Relaxed structures from a DFT study of Mg on Pt's site in Pt (Fm-3m)

They can include metastable forms and reference structures, such as a clean host or a free molecule. Learned potentials proposed many of the starting structures, and made any amorphous part.

A periodic cell (MgPt107), relaxed in PBEsol:
108
Lattice="0 0 11.7532 11.7532 0 0 0 11.7532 0" pbc="T T T"
Pt 5.888 0.003 1.942
Pt 9.779 0.003 1.943
Pt 7.833 1.949 1.943
Pt 3.924 1.956 1.949
Pt 11.743 1.957 1.95
Pt 5.88 3.913 1.95
Pt 9.787 3.914 1.949
Pt 5.88 7.846 1.95
Pt 9.786 7.847 1.95
Pt 3.924 9.803 1.949
Pt 7.833 9.809 1.943
Pt 11.743 9.804 1.95
Pt 1.957 0.003 1.959
Pt 1.956 3.918 1.959
Pt 3.918 5.879 1.959
Pt 7.833 5.879 1.959
Pt 11.749 5.88 1.959
Pt 1.956 7.842 1.959
Pt 0.008 0.004 3.925
Pt 3.905 0.003 3.924
Pt 7.832 0.003 3.914
Pt 1.956 1.967 3.911
Pt 5.88 1.956 3.907
Pt 9.786 1.957 3.907
Pt 3.919 3.917 3.91
Pt 7.833 3.932 3.925
Pt 11.747 3.918 3.91
Pt 1.956 5.88 3.914
Pt 5.87 5.879 3.912
Pt 9.796 5.88 3.911
Pt 3.918 7.842 3.91
Pt 7.833 7.828 3.925
Pt 11.747 7.843 3.91
Pt 1.957 9.794 3.911
Pt 5.879 9.803 3.906
Pt 9.786 9.804 3.907
Pt 1.957 0.004 5.873
Pt 5.87 0.003 5.873
Pt 9.795 0.004 5.873
Pt 3.918 1.966 5.873
Pt 7.833 1.966 5.874
Pt 11.748 1.967 5.873
Pt 1.956 3.922 5.873
Pt 5.87 3.918 5.873
Pt 9.796 3.919 5.873
Pt 3.915 5.88 5.873
Pt 7.833 5.88 5.873
Pt 11.751 5.88 5.873
Pt 1.956 7.839 5.873
Pt 5.87 7.841 5.873
Pt 9.796 7.842 5.873
Pt 3.918 9.794 5.873
Pt 7.833 9.794 5.873
Pt 11.749 9.794 5.873
Pt 0.009 0.004 7.821
Pt 3.905 0.003 7.821
Pt 7.833 0.003 7.833
Pt 1.957 1.966 7.834
Pt 5.88 1.956 7.84
Pt 9.787 1.957 7.84
Pt 3.919 3.917 7.835
Pt 7.833 3.932 7.821
Pt 11.748 3.918 7.835
Pt 1.957 5.88 7.831
Pt 5.87 5.88 7.834
Pt 9.796 5.88 7.834
Pt 3.919 7.842 7.835
Pt 7.833 7.828 7.821
Pt 11.748 7.843 7.835
Pt 1.957 9.794 7.834
Pt 5.88 9.803 7.84
Pt 9.787 9.803 7.839
Pt 1.957 0.003 9.787
Pt 5.887 0.003 9.804
Pt 9.78 0.003 9.803
Pt 3.924 1.956 9.797
Pt 7.833 1.95 9.803
Pt 11.744 1.957 9.796
Pt 1.957 3.918 9.787
Pt 5.88 3.913 9.796
Pt 9.787 3.914 9.797
Pt 3.918 5.88 9.787
Pt 7.834 5.88 9.787
Pt 11.749 5.88 9.787
Pt 1.957 7.842 9.787
Pt 5.88 7.845 9.796
Pt 9.787 7.847 9.796
Pt 3.923 9.803 9.796
Pt 7.833 9.809 9.803
Pt 11.744 9.804 9.796
Pt 3.916 0.003 11.749
Mg 7.833 0.002 11.749
Pt 11.751 0.004 11.75
Pt 5.888 1.95 11.75
Pt 9.78 1.95 11.749
Pt 1.957 1.966 11.75
Pt 0.009 3.932 11.75
Pt 3.905 3.931 11.75
Pt 7.834 3.921 11.749
Pt 1.957 5.88 11.75
Pt 5.871 5.879 11.75
Pt 9.796 5.88 11.749
Pt 0.008 7.829 11.75
Pt 3.905 7.828 11.75
Pt 7.834 7.839 11.75
Pt 1.957 9.794 11.75
Pt 5.887 9.808 11.75
Pt 9.78 9.81 11.75

A periodic cell (MgPt107, net moment 25.1 μB), relaxed in r2SCAN:
108
Lattice="0 0 11.821 11.821 0 0 0 11.821 0" pbc="T T T"
Pt 0.002 0 0
Pt 3.939 0 0
Mg 7.881 0 0
Pt 1.97 1.974 0
Pt 5.927 1.953 0
Pt 9.834 1.953 0
Pt 7.881 3.942 0
Pt 0.016 3.956 0
Pt 3.925 3.956 0
Pt 1.97 5.91 0
Pt 5.907 5.91 0
Pt 9.855 5.91 0
Pt 0.016 7.865 0
Pt 3.925 7.865 0
Pt 7.881 7.879 0
Pt 1.97 9.847 0
Pt 5.927 9.868 0
Pt 9.834 9.868 0
Pt 1.97 0 1.974
Pt 5.927 0 1.953
Pt 9.834 0 1.953
Pt 3.951 1.961 1.961
Pt 7.881 1.953 1.953
Pt 11.811 1.961 1.961
Pt 1.97 3.937 1.976
Pt 5.919 3.93 1.961
Pt 9.842 3.93 1.961
Pt 3.944 5.91 1.976
Pt 7.881 5.91 1.974
Pt 11.817 5.91 1.976
Pt 1.97 7.884 1.976
Pt 5.919 7.891 1.961
Pt 9.842 7.891 1.961
Pt 3.951 9.86 1.961
Pt 7.881 9.868 1.953
Pt 11.811 9.86 1.961
Pt 7.881 0 3.942
Pt 1.97 1.976 3.937
Pt 5.919 1.961 3.93
Pt 9.842 1.961 3.93
Pt 3.947 3.933 3.933
Pt 11.814 3.933 3.933
Pt 1.97 5.91 3.941
Pt 5.905 5.91 3.937
Pt 9.857 5.91 3.937
Pt 3.947 7.888 3.933
Pt 11.814 7.888 3.933
Pt 1.97 9.845 3.937
Pt 5.919 9.86 3.93
Pt 9.842 9.86 3.93
Pt 0.016 0 3.956
Pt 3.925 0 3.956
Pt 7.881 3.956 3.956
Pt 7.881 7.865 3.956
Pt 1.97 0 5.91
Pt 5.907 0 5.91
Pt 9.855 0 5.91
Pt 3.944 1.976 5.91
Pt 7.881 1.974 5.91
Pt 11.817 1.976 5.91
Pt 1.97 3.941 5.91
Pt 5.905 3.937 5.91
Pt 9.857 3.937 5.91
Pt 0.001 5.91 5.91
Pt 3.94 5.91 5.91
Pt 7.881 5.91 5.91
Pt 1.97 7.88 5.91
Pt 5.905 7.884 5.91
Pt 9.857 7.884 5.91
Pt 3.944 9.845 5.91
Pt 7.881 9.847 5.91
Pt 11.817 9.845 5.91
Pt 0.016 0 7.865
Pt 3.925 0 7.865
Pt 7.881 0 7.879
Pt 1.97 1.976 7.884
Pt 5.919 1.961 7.891
Pt 9.842 1.961 7.891
Pt 3.947 3.933 7.888
Pt 11.814 3.933 7.888
Pt 7.881 3.956 7.865
Pt 1.97 5.91 7.88
Pt 5.905 5.91 7.884
Pt 9.857 5.91 7.884
Pt 3.947 7.888 7.888
Pt 7.881 7.865 7.865
Pt 11.814 7.888 7.888
Pt 1.97 9.845 7.884
Pt 5.919 9.86 7.891
Pt 9.842 9.86 7.891
Pt 1.97 0 9.847
Pt 1.97 3.937 9.845
Pt 3.944 5.91 9.845
Pt 7.881 5.91 9.847
Pt 11.817 5.91 9.845
Pt 1.97 7.884 9.845
Pt 5.927 0 9.868
Pt 9.834 0 9.868
Pt 3.951 1.961 9.86
Pt 7.881 1.953 9.868
Pt 11.811 1.961 9.86
Pt 5.919 3.93 9.86
Pt 9.842 3.93 9.86
Pt 5.919 7.891 9.86
Pt 9.842 7.891 9.86
Pt 3.951 9.86 9.86
Pt 7.881 9.868 9.868
Pt 11.811 9.86 9.86
